Relaxed point defects in HfSiO4 (I41/a)

Each is one defect in a periodic cell, named by the atoms that it adds and removes. Nearby atoms may have rearranged, and its site needn't be the most stable one. Unless it was free, the lattice is the bulk crystal's, which may come from another functional.

One interstitial Na atom (Hf18NaO72Si18, charge +1), loosely relaxed in r2SCAN:
109
Lattice="0 0 -10.4608 -7.0799 -7.0799 -5.2304 -7.0799 7.0799 -5.2304" pbc="T T T"
O -13.368 -0.005 -18.823
O -11.026 -0.102 -17.887
Si -11.803 1.187 -17.263
Hf -9.429 -1.186 -16.992
Hf -9.451 3.55 -17.016
O -13.027 0.467 -16.343
O -10.575 1.915 -16.349
O -8.312 -4.285 -16.177
O -10.567 -2.774 -16.184
O -8.291 0.441 -16.156
O -8.313 5.16 -16.193
O -8.299 -1.922 -15.192
O -8.307 2.811 -15.183
O -10.545 -0.456 -15.124
Na -11.796 1.191 -14.894
Si -7.08 -5.878 -14.401
Hf -9.424 -3.542 -14.374
Si -7.054 -1.19 -14.395
Si -7.065 3.56 -14.379
Si -11.798 -1.257 -14.337
Hf -9.257 1.173 -14.334
O -7.834 -4.664 -13.567
O -6.326 -2.402 -13.569
O -6.331 2.314 -13.575
O -7.814 4.798 -13.58
O -11.045 -2.462 -13.543
O -12.604 -0.029 -13.525
O -7.784 0.037 -13.549
O -10.987 2.411 -13.528
O -5.49 -4.6 -12.661
O -8.684 -2.396 -12.569
O -3.964 -2.389 -12.594
O -10.179 0.071 -12.573
O -5.456 0.064 -12.567
O -8.656 2.309 -12.566
O -3.981 2.317 -12.567
O -5.472 4.771 -12.593
Hf -7.084 -3.512 -11.764
Si -9.436 -1.165 -11.756
Si -4.715 -1.174 -11.765
Si -9.434 3.55 -11.777
Si -4.721 3.556 -11.764
Hf -7.067 5.905 -11.781
Hf -11.798 1.188 -11.732
Hf -7.04 1.191 -11.734
Hf -2.396 1.189 -11.735
O -10.668 -1.925 -10.957
O -5.948 -1.923 -10.954
O -12.937 -0.421 -10.956
O -10.661 2.802 -10.96
O -8.205 4.3 -10.963
O -8.224 -5.137 -10.927
O -8.204 -0.414 -10.946
O -3.492 -0.421 -10.945
O -5.945 2.803 -10.945
O -8.214 -2.777 -9.961
O -3.494 -2.769 -9.979
O -10.663 0.43 -9.982
O -5.943 0.438 -9.952
O -1.233 0.441 -9.957
O -8.198 1.939 -9.959
O -3.489 1.943 -9.952
O -5.94 5.15 -9.976
O -5.969 -4.242 -9.894
Si -9.46 -3.507 -9.165
Hf -11.795 -1.191 -9.18
Hf -2.349 -1.164 -9.155
Si -9.433 1.182 -9.17
Hf -7.087 3.547 -9.155
Hf -7.257 -5.873 -9.105
Si -4.715 -3.44 -9.108
Hf -7.092 -1.153 -9.144
Si -4.717 1.191 -9.136
O -10.219 2.396 -8.37
O -8.73 -4.734 -8.319
O -10.187 -2.295 -8.339
O -5.469 -2.235 -8.314
O -8.68 -0.033 -8.335
O -3.955 -0.031 -8.328
O -5.478 2.413 -8.329
O -8.698 4.667 -8.347
O -3.1 -2.292 -7.357
O -6.335 4.672 -7.353
O -6.337 -4.77 -7.344
O -7.832 -2.304 -7.34
O -6.333 -0.037 -7.343
O -1.591 -0.038 -7.344
O -7.843 2.419 -7.345
O -3.101 2.417 -7.344
Si -7.079 -3.534 -6.526
Hf -4.707 -1.15 -6.532
Si -7.078 1.196 -6.543
Si -2.357 1.185 -6.543
Hf -4.724 3.529 -6.534
Si -7.084 5.91 -6.545
O -5.848 -2.772 -5.728
O -3.584 0.449 -5.722
O -5.853 1.935 -5.721
O -5.851 -5.127 -4.755
O -3.589 -1.911 -4.746
O -5.832 -0.423 -4.73
O -1.128 -0.43 -4.723
O -3.602 2.804 -4.729
O -5.844 4.291 -4.745
Hf -4.719 -3.505 -3.951
Si -2.369 -1.179 -3.918
Hf -4.717 1.19 -3.914
O -3.102 0.068 -3.114
O -0.781 0.072 -2.105

One interstitial Na atom (Hf18NaO72Si18, charge -1, atomic moments summing to 1.6 μB), loosely relaxed in r2SCAN:
109
Lattice="0 0 -10.4608 -7.0799 -7.0799 -5.2304 -7.0799 7.0799 -5.2304" pbc="T T T"
O -13.428 -0.059 -18.831
O -11.095 -0.066 -17.813
Hf -9.453 -1.16 -17
Si -11.811 1.173 -17
Hf -9.454 3.535 -16.971
O -8.313 -4.258 -16.199
O -10.565 -2.778 -16.19
O -13.038 0.421 -16.189
O -10.558 1.887 -16.2
O -8.281 5.139 -16.174
O -8.303 0.437 -16.15
O -8.311 -1.913 -15.2
O -10.569 -0.433 -15.191
O -8.311 2.789 -15.169
Si -7.079 -5.89 -14.405
Hf -9.426 -3.517 -14.397
Si -11.801 -1.179 -14.382
Si -7.078 -1.168 -14.403
Hf -9.416 1.153 -14.375
Si -7.065 3.52 -14.368
O -7.82 -4.654 -13.588
O -11.044 -2.401 -13.572
O -6.313 -2.39 -13.6
O -12.559 0.044 -13.573
O -7.827 0.043 -13.564
O -6.322 2.291 -13.573
O -11.039 2.226 -13.55
O -7.762 4.686 -13.463
O -3.955 -2.45 -12.67
O -5.489 0.095 -12.665
O -5.475 -4.676 -12.581
O -8.681 -2.398 -12.6
O -10.193 0.035 -12.582
O -3.967 2.319 -12.584
O -5.426 4.788 -12.58
O -8.689 2.289 -12.548
Si -4.721 -1.179 -12.004
Hf -7.09 -3.542 -11.773
Si -9.438 -1.187 -11.772
Hf -11.797 1.16 -11.764
Hf -2.355 1.186 -11.772
Si -9.431 3.541 -11.76
Si -4.709 3.548 -11.77
Hf -7.067 5.881 -11.768
Hf -7.07 1.188 -11.739
O -5.938 -1.908 -11.104
O -3.501 -0.453 -11.106
O -8.208 -5.181 -10.969
O -10.677 -1.921 -10.964
O -12.925 -0.435 -10.964
O -10.674 2.786 -10.963
O -5.964 2.833 -10.971
O -8.236 -0.418 -10.949
O -8.22 4.288 -10.92
O -5.955 -4.322 -9.969
O -8.235 -2.863 -10.041
O -3.518 -2.896 -9.98
O -10.671 0.436 -9.956
O -5.928 0.539 -9.973
O -1.21 0.507 -10.038
O -3.488 1.965 -9.97
O -5.952 5.152 -9.959
O -8.214 1.936 -9.94
Na -4.721 -1.177 -9.604
Hf -7.098 -5.919 -9.167
Si -9.443 -3.546 -9.174
Si -4.716 -3.652 -9.118
Hf -11.8 -1.177 -9.146
Hf -7.247 -1.181 -9.111
Hf -2.2 -1.173 -9.112
Si -9.457 1.204 -9.135
Si -4.727 1.296 -9.118
Hf -7.106 3.567 -9.142
O -8.699 -4.781 -8.357
O -10.173 -2.297 -8.368
O -10.201 2.434 -8.341
O -5.481 2.5 -8.317
O -8.694 4.682 -8.331
O -5.481 -2.471 -8.246
O -8.757 0.043 -8.228
O -3.961 0.115 -8.245
O -6.329 4.687 -7.352
O -6.345 -4.808 -7.338
O -7.865 -2.319 -7.338
O -3.089 -2.305 -7.333
O -6.353 -0.058 -7.33
O -1.577 -0.043 -7.335
O -7.833 2.433 -7.319
O -3.096 2.449 -7.338
Si -7.072 -3.54 -6.556
Si -2.369 1.18 -6.557
Hf -4.719 -1.178 -6.531
Si -7.091 1.179 -6.533
Hf -4.722 3.56 -6.534
Si -7.082 5.908 -6.541
O -5.862 -2.791 -5.718
O -3.582 0.436 -5.717
O -5.852 1.937 -5.732
O -3.593 -1.936 -4.754
O -5.845 -0.424 -4.751
O -5.833 -5.157 -4.74
O -1.128 -0.446 -4.735
O -3.607 2.799 -4.739
O -5.847 4.286 -4.726
Hf -4.724 -3.551 -3.949
Si -2.365 -1.189 -3.941
Hf -4.72 1.196 -3.95
O -3.131 0.035 -3.14
O -0.765 0.039 -2.135

One interstitial Na atom (Hf18NaO72Si18, atomic moments summing to 0.8 μB), loosely relaxed in r2SCAN:
109
Lattice="0 0 -10.4608 -7.0799 -7.0799 -5.2304 -7.0799 7.0799 -5.2304" pbc="T T T"
O -13.423 -0.058 -18.82
O -11.08 -0.06 -17.809
Hf -9.463 -1.17 -16.986
Si -11.81 1.178 -17.001
Hf -9.443 3.531 -16.98
O -8.315 -4.27 -16.2
O -10.569 -2.784 -16.184
O -13.035 0.425 -16.186
O -8.305 0.431 -16.166
O -10.565 1.909 -16.197
O -8.288 5.146 -16.165
O -8.314 -1.918 -15.194
O -10.572 -0.43 -15.191
O -8.308 2.787 -15.182
Si -7.072 -5.888 -14.393
Hf -9.425 -3.523 -14.392
Si -11.801 -1.179 -14.377
Si -7.08 -1.168 -14.4
Hf -9.42 1.162 -14.376
Si -7.065 3.521 -14.381
O -7.816 -4.652 -13.584
O -11.04 -2.4 -13.569
O -6.303 -2.384 -13.595
O -12.56 0.044 -13.57
O -7.831 0.045 -13.565
O -6.326 2.299 -13.572
O -11.045 2.235 -13.549
O -7.779 4.715 -13.506
O -3.955 -2.459 -12.659
O -5.488 0.1 -12.658
O -5.476 -4.677 -12.589
O -8.678 -2.402 -12.588
O -10.189 0.04 -12.583
O -8.689 2.3 -12.559
O -3.966 2.319 -12.588
O -5.442 4.782 -12.576
Si -4.721 -1.179 -12.003
Hf -7.079 -3.542 -11.775
Si -9.441 -1.185 -11.774
Hf -11.802 1.161 -11.766
Hf -7.079 1.191 -11.751
Hf -2.361 1.181 -11.774
Si -9.438 3.546 -11.766
Si -4.713 3.542 -11.769
Hf -7.061 5.889 -11.758
O -5.945 -1.905 -11.097
O -3.497 -0.451 -11.1
O -8.21 -5.163 -10.968
O -10.673 -1.922 -10.96
O -12.93 -0.434 -10.961
O -10.674 2.789 -10.964
O -5.957 2.811 -10.964
O -8.235 -0.424 -10.935
O -8.217 4.292 -10.935
O -5.949 -4.317 -9.975
O -8.224 -2.832 -9.999
O -10.677 0.437 -9.96
O -1.217 0.479 -10.001
O -8.213 1.935 -9.951
O -3.491 1.958 -9.975
O -5.95 5.151 -9.961
O -3.494 -2.867 -9.94
O -5.947 0.503 -9.934
Na -4.717 -1.18 -9.613
Hf -7.096 -5.912 -9.161
Si -9.449 -3.548 -9.162
Hf -11.803 -1.177 -9.152
Si -9.458 1.203 -9.151
Si -4.72 -3.642 -9.116
Hf -7.247 -1.175 -9.117
Hf -2.198 -1.179 -9.118
Si -4.721 1.285 -9.115
Hf -7.102 3.564 -9.145
O -8.703 -4.783 -8.352
O -10.179 -2.298 -8.359
O -5.51 -2.444 -8.268
O -8.743 0.007 -8.278
O -3.933 0.089 -8.264
O -10.195 2.425 -8.341
O -5.476 2.489 -8.319
O -8.69 4.679 -8.333
O -6.334 4.682 -7.351
O -6.343 -4.795 -7.346
O -7.866 -2.307 -7.344
O -3.101 -2.298 -7.344
O -6.343 -0.062 -7.341
O -1.577 -0.05 -7.342
O -7.833 2.42 -7.33
O -3.1 2.438 -7.346
Si -7.079 -3.537 -6.557
Si -2.364 1.18 -6.556
Hf -4.719 -1.181 -6.515
Si -7.084 1.176 -6.535
Hf -4.72 3.562 -6.535
Si -7.082 5.908 -6.543
O -5.863 -2.79 -5.721
O -3.581 0.435 -5.72
O -5.848 1.934 -5.734
O -3.591 -1.935 -4.752
O -5.847 -0.422 -4.751
O -5.837 -5.155 -4.742
O -1.125 -0.439 -4.733
O -3.603 2.799 -4.742
O -5.843 4.285 -4.728
Hf -4.719 -3.555 -3.949
Si -2.36 -1.187 -3.939
Hf -4.723 1.2 -3.947
O -3.138 0.029 -3.136
O -0.765 0.044 -2.128
